Relaxed surfaces of Hf4CN3 (R-3m)

Miller indices refer to the conventional cell with roughly a = 3.2 Å, c = 31.5 Å. A slab's termination, or an adsorbate's site, needn't be the most stable one. Unless it was free, the lattice is the bulk crystal's, which may come from another functional.

A (0 1 -1 11) slab (12 C, 48 Hf and 36 N atoms), relaxed in r2SCAN:
96
Lattice="3.2227 0 0 0 29.3544 0 0 0 27.004" pbc="T T F"
N 0 11.638 7.662
Hf 1.611 12.92 7.839
Hf 0 27.706 7.904
N 0 14.557 8.001
N 1.611 29.161 7.954
Hf 0 1.452 8.341
Hf 1.611 16.137 8.342
C 1.611 3.05 8.475
C 0 17.746 8.485
Hf 0 4.579 8.873
Hf 1.611 19.281 8.875
N 1.611 6.216 8.975
N 0 20.897 8.993
Hf 0 7.692 9.393
Hf 1.611 22.409 9.401
N 1.611 9.308 9.519
Hf 0 10.846 9.537
N 0 24.012 9.468
Hf 1.611 25.517 9.66
N 1.611 12.497 9.919
N 0 27.174 9.961
Hf 0 14.182 10.297
Hf 1.611 28.829 10.286
C 0 1.071 10.497
C 1.611 15.753 10.479
Hf 1.611 2.615 10.769
Hf 0 17.31 10.787
N 0 4.26 11.013
N 1.611 18.963 11.013
Hf 1.611 5.857 11.281
Hf 0 20.553 11.28
N 0 7.436 11.511
N 1.611 22.106 11.545
Hf 1.611 9.001 11.781
Hf 0 23.679 11.754
N 0 10.564 11.919
N 1.611 25.252 11.933
Hf 0 26.884 12.234
Hf 1.611 12.195 12.26
C 0 13.77 12.512
C 1.611 28.453 12.522
Hf 0 0.677 12.718
Hf 1.611 15.363 12.723
N 1.611 2.317 13.029
N 0 17 13.027
Hf 0 3.895 13.261
Hf 1.611 18.589 13.287
N 1.611 5.461 13.511
N 0 20.166 13.493
Hf 0 7.038 13.717
Hf 1.611 21.732 13.743
N 1.611 8.627 13.977
N 0 23.309 13.975
Hf 0 10.263 14.281
Hf 1.611 24.95 14.286
C 1.611 11.857 14.492
C 0 26.528 14.482
Hf 0 13.432 14.744
Hf 1.611 28.098 14.77
N 0 0.375 15.071
N 1.611 15.063 15.085
Hf 0 16.626 15.223
Hf 1.611 1.948 15.25
N 0 3.521 15.459
N 1.611 18.191 15.493
Hf 1.611 5.074 15.724
Hf 0 19.77 15.723
N 0 6.664 15.991
N 1.611 21.367 15.991
Hf 1.611 8.317 16.217
Hf 0 23.012 16.235
C 0 9.874 16.525
C 1.611 24.556 16.507
Hf 1.611 11.445 16.707
Hf 0 26.152 16.718
N 1.611 27.807 17.043
N 0 13.13 17.085
Hf 0 0.11 17.344
N 1.611 1.615 17.536
Hf 1.611 14.781 17.467
N 0 16.319 17.485
Hf 0 3.218 17.603
Hf 1.611 17.935 17.611
N 1.611 4.73 18.011
N 0 19.411 18.029
Hf 0 6.346 18.129
Hf 1.611 21.048 18.131
C 1.611 7.881 18.519
C 0 22.577 18.529
Hf 0 9.49 18.662
Hf 1.611 24.175 18.663
N 1.611 11.07 19.003
N 0 25.82 19.05
Hf 1.611 27.275 19.1
Hf 0 12.707 19.165
N 1.611 13.989 19.342

A (0 1 -1 14) slab (6 C, 24 Hf and 18 N atoms), relaxed in r2SCAN:
48
Lattice="3.2227 0 0 0 16.7432 0 0 0 25.4437" pbc="T T F"
N 0 15.202 7.712
Hf 0 8.19 7.967
Hf 1.611 16.412 8.032
C 1.611 9.644 8.316
N 0 1.304 8.414
Hf 1.611 2.75 8.927
Hf 0 11.135 8.927
N 0 4.233 9.201
N 1.611 12.696 9.258
Hf 0 14.172 9.506
Hf 1.611 5.819 9.62
C 0 7.432 10.013
N 1.611 15.799 10.091
Hf 1.611 8.941 10.543
Hf 0 0.603 10.617
N 1.611 2.139 10.948
N 0 10.574 10.971
Hf 0 3.707 11.474
Hf 1.611 12.108 11.483
C 1.611 5.27 11.773
N 0 13.664 11.752
Hf 0 6.807 12.216
Hf 1.611 15.134 12.315
N 1.611 8.402 12.739
N 0 16.694 12.704
Hf 0 9.962 13.129
Hf 1.611 1.545 13.228
C 0 3.082 13.671
N 1.611 11.432 13.691
Hf 1.611 4.646 13.97
Hf 0 12.988 13.96
N 0 6.213 14.496
N 1.611 14.521 14.473
Hf 1.611 7.75 14.827
Hf 0 16.155 14.901
C 1.611 0.921 15.43
N 0 9.297 15.353
Hf 0 2.533 15.824
Hf 1.611 10.924 15.938
N 1.611 4.12 16.242
N 0 12.399 16.186
Hf 0 5.603 16.517
Hf 1.611 13.96 16.516
N 1.611 7.048 17.03
C 0 15.452 17.128
Hf 0 8.684 17.412
Hf 1.611 0.162 17.477
N 1.611 9.894 17.732

A (01-15) slab (4 C, 16 Hf and 12 N atoms), relaxed in r2SCAN with the first 12 atoms held:
32
Lattice="3.2227 0 0 1.6114 11.5036 0 0 0 24.8818" pbc="T T F"
N 1.611 10.194 10.711
Hf 3.223 8.548 11.001
C 1.611 6.989 11.329
Hf 3.223 5.431 11.657
N 1.611 3.785 11.947
Hf 3.223 2.23 12.277
N 1.611 0.673 12.605
Hf 1.611 10.62 12.934
N 3.223 9.065 13.264
Hf 1.611 7.419 13.553
C 3.223 5.861 13.882
Hf 1.611 4.302 14.21
N 1.611 2.612 7.714
Hf 3.223 1.358 7.944
N 3.223 11.236 8.176
Hf 1.611 9.705 8.585
C 3.223 8.126 8.726
Hf 1.611 6.603 9.164
N 3.223 4.968 9.415
Hf 1.611 3.483 9.56
N 3.223 1.828 10.042
Hf 1.611 0.211 10.409
N 3.222 2.692 14.486
Hf 1.611 1.093 14.824
N 1.612 11.005 15.116
Hf 3.223 9.387 15.525
N 1.611 7.917 15.814
Hf 3.223 6.253 16.052
C 1.611 4.728 16.486
Hf 3.222 3.144 16.62
N 1.612 1.571 17.1
Hf 3.223 0.118 17.199

A (0 1 -1 14) slab (6 C, 24 Hf and 18 N atoms), relaxed in r2SCAN with the first 20 atoms held:
48
Lattice="3.2227 0 0 0 16.7432 0 0 0 26.7811" pbc="T T F"
Hf 0 3.726 11.424
Hf 1.611 12.098 11.425
C 1.611 5.262 11.845
N 0 13.633 11.845
Hf 0 6.798 12.266
Hf 1.611 15.169 12.265
N 0 16.702 12.682
N 1.611 8.394 12.761
Hf 1.611 1.555 13.178
Hf 0 9.927 13.179
C 0 3.091 13.599
N 1.611 11.462 13.599
Hf 1.611 4.627 14.02
Hf 0 12.997 14.019
N 1.611 14.531 14.436
N 0 6.223 14.515
Hf 1.611 7.756 14.933
Hf 0 16.127 14.932
C 1.611 0.92 15.353
N 0 9.291 15.353
N 0 15.23 7.709
Hf 1.611 16.421 8.039
N 0 1.359 8.389
Hf 1.611 2.802 8.888
N 0 4.319 9.167
Hf 0 14.077 9.443
N 1.611 12.854 9.504
Hf 1.611 5.903 9.745
C 0 7.487 10.061
N 1.611 15.845 10.104
Hf 0 0.652 10.589
Hf 1.611 8.951 10.648
N 1.611 2.181 10.903
N 0 10.521 11.094
Hf 1.611 10.807 15.732
Hf 0 2.535 15.779
N 0 12.328 16.189
N 1.611 4.125 16.254
Hf 0 5.627 16.551
Hf 1.611 13.946 16.626
N 1.611 7.105 17.133
C 0 15.473 17.115
Hf 0 8.701 17.404
Hf 1.611 0.224 17.503
N 1.611 10.126 17.974
Hf 0 11.732 18.245
C 1.611 13.223 18.86
Hf 0 14.695 19.189

A (0 1 -1 17) slab (14 C, 56 Hf and 42 N atoms), relaxed in r2SCAN:
112
Lattice="6.4455 0 0 1.6114 18.9954 0 0 0 25.821" pbc="T T F"
N 6.445 8.981 7.698
Hf 3.223 15.703 7.78
Hf 6.446 15.694 7.79
N 4.831 3.663 8.15
N 1.615 3.663 8.15
Hf 1.574 10.214 8.196
Hf 4.871 10.214 8.196
C 1.611 17.115 8.267
C 4.835 17.115 8.267
Hf 3.223 4.837 8.561
Hf 6.445 4.827 8.574
N 3.222 11.697 8.646
N 6.445 11.687 8.677
Hf 3.223 18.535 9.014
Hf 6.446 18.535 9.007
N 1.616 6.42 9.127
N 4.829 6.42 9.126
Hf 1.618 13.205 9.21
Hf 4.827 13.205 9.212
Hf 6.446 7.862 9.431
N 3.223 1.064 9.485
N 6.445 1.064 9.485
Hf 3.223 7.841 9.608
C 3.223 14.763 9.757
C 6.445 14.764 9.759
Hf 1.61 2.503 9.864
Hf 4.835 2.502 9.865
N 1.6 9.39 10.146
N 4.845 9.389 10.147
Hf 1.614 16.21 10.423
Hf 4.832 16.21 10.423
N 3.222 4.094 10.574
N 6.446 4.073 10.581
Hf 3.223 10.942 10.838
Hf 6.446 10.938 10.851
N 3.223 17.793 10.997
N 6.446 17.794 10.993
Hf 1.605 5.614 11.231
Hf 4.841 5.615 11.231
C 1.61 12.443 11.328
C 4.835 12.443 11.328
Hf 3.222 0.283 11.647
Hf 6.445 0.282 11.649
N 3.222 7.077 11.712
N 6.445 7.076 11.695
Hf 3.222 13.939 11.892
Hf 6.446 13.944 11.87
N 1.614 1.815 12.048
N 4.833 1.815 12.046
Hf 1.611 8.598 12.328
Hf 4.836 8.598 12.328
N 1.606 15.469 12.578
N 4.84 15.469 12.578
Hf 3.223 3.23 12.735
Hf 6.445 3.234 12.72
C 3.223 10.106 12.911
C 6.445 10.106 12.911
Hf 3.222 16.982 13.086
Hf 6.446 16.978 13.101
N 1.605 4.743 13.243
N 4.84 4.743 13.243
Hf 1.609 11.613 13.493
Hf 4.834 11.613 13.493
N 1.613 18.396 13.775
N 4.832 18.397 13.773
Hf 3.223 6.272 13.929
Hf 6.445 6.268 13.951
N 3.223 13.134 14.11
N 6.446 13.135 14.126
Hf 1.612 0.932 14.174
Hf 4.834 0.934 14.172
C 1.611 7.769 14.493
C 4.835 7.769 14.493
Hf 1.605 14.596 14.59
Hf 4.841 14.597 14.59
N 3.222 2.419 14.824
N 6.445 2.418 14.828
Hf 3.223 9.269 14.983
Hf 6.445 9.274 14.97
N 3.223 16.117 15.247
N 6.445 16.138 15.24
Hf 1.614 4.001 15.398
Hf 4.832 4.002 15.398
N 1.601 10.822 15.674
N 4.846 10.822 15.675
Hf 1.61 17.709 15.956
Hf 4.836 17.708 15.957
C 3.223 5.449 16.064
C 6.446 5.447 16.062
Hf 3.223 12.37 16.213
N 1.611 0.152 16.336
N 4.835 0.152 16.336
Hf 6.445 12.35 16.39
Hf 1.619 7.006 16.609
Hf 4.827 7.006 16.611
N 1.617 13.791 16.695
N 4.829 13.791 16.694
Hf 3.223 1.676 16.807
Hf 6.445 1.676 16.814
N 6.446 8.524 17.144
N 3.223 8.514 17.175
Hf 6.446 15.384 17.247
Hf 3.223 15.374 17.26
C 1.611 3.097 17.554
C 4.834 3.096 17.554
Hf 1.574 9.997 17.625
Hf 4.871 9.998 17.625
N 1.615 16.548 17.671
N 4.831 16.549 17.671
Hf 3.223 4.509 18.041
Hf 6.445 4.517 18.032
N 6.446 11.231 18.123

A (0 1 -1 17) slab (7 C, 28 Hf and 21 N atoms), relaxed in r2SCAN with the first 24 atoms held:
56
Lattice="3.2227 0 0 1.6114 18.9954 0 0 0 26.726" pbc="T T F"
Hf 1.611 9.98 11.149
N 1.611 16.772 11.28
Hf 3.223 4.625 11.497
N 3.223 11.47 11.709
Hf 3.223 18.315 11.921
N 1.611 6.169 12.138
Hf 1.611 12.96 12.269
C 3.223 0.811 12.482
Hf 3.223 7.657 12.695
N 3.223 14.448 12.826
Hf 1.611 2.301 13.043
N 1.611 9.146 13.255
Hf 1.611 15.992 13.467
N 3.223 3.845 13.683
Hf 3.223 10.636 13.814
C 3.223 17.482 14.028
Hf 1.611 5.333 14.241
N 1.611 12.124 14.372
Hf 1.611 18.973 14.588
N 3.223 6.823 14.8
Hf 3.223 13.668 15.013
N 1.611 1.521 15.229
Hf 1.611 8.312 15.36
C 1.611 15.158 15.573
N 3.223 13.42 7.729
Hf 1.611 14.575 8.164
N 3.223 16.202 8.679
Hf 1.611 4.106 8.898
N 1.611 10.902 9.299
Hf 3.223 12.117 9.348
Hf 1.611 17.583 9.32
C 3.223 5.535 9.373
N 1.611 0.056 9.752
Hf 1.611 6.975 10.123
N 1.611 13.816 10.179
Hf 3.222 1.598 10.339
N 3.223 8.469 10.658
Hf 3.224 15.308 10.798
C 1.611 3.147 10.886
Hf 3.223 2.999 15.728
N 3.223 9.78 15.949
Hf 3.223 16.721 16.146
N 1.611 4.517 16.363
Hf 1.611 11.361 16.508
N 1.612 18.245 16.754
Hf 3.223 6.064 17.092
C 3.223 12.838 17.128
Hf 1.612 0.717 17.195
N 1.611 7.517 17.482
Hf 1.611 14.292 17.652
N 3.223 2.096 17.854
Hf 3.223 9.059 17.958
Hf 1.611 3.708 18.356
C 1.611 10.481 18.691
N 3.223 4.888 18.785
Hf 3.223 11.913 19.138
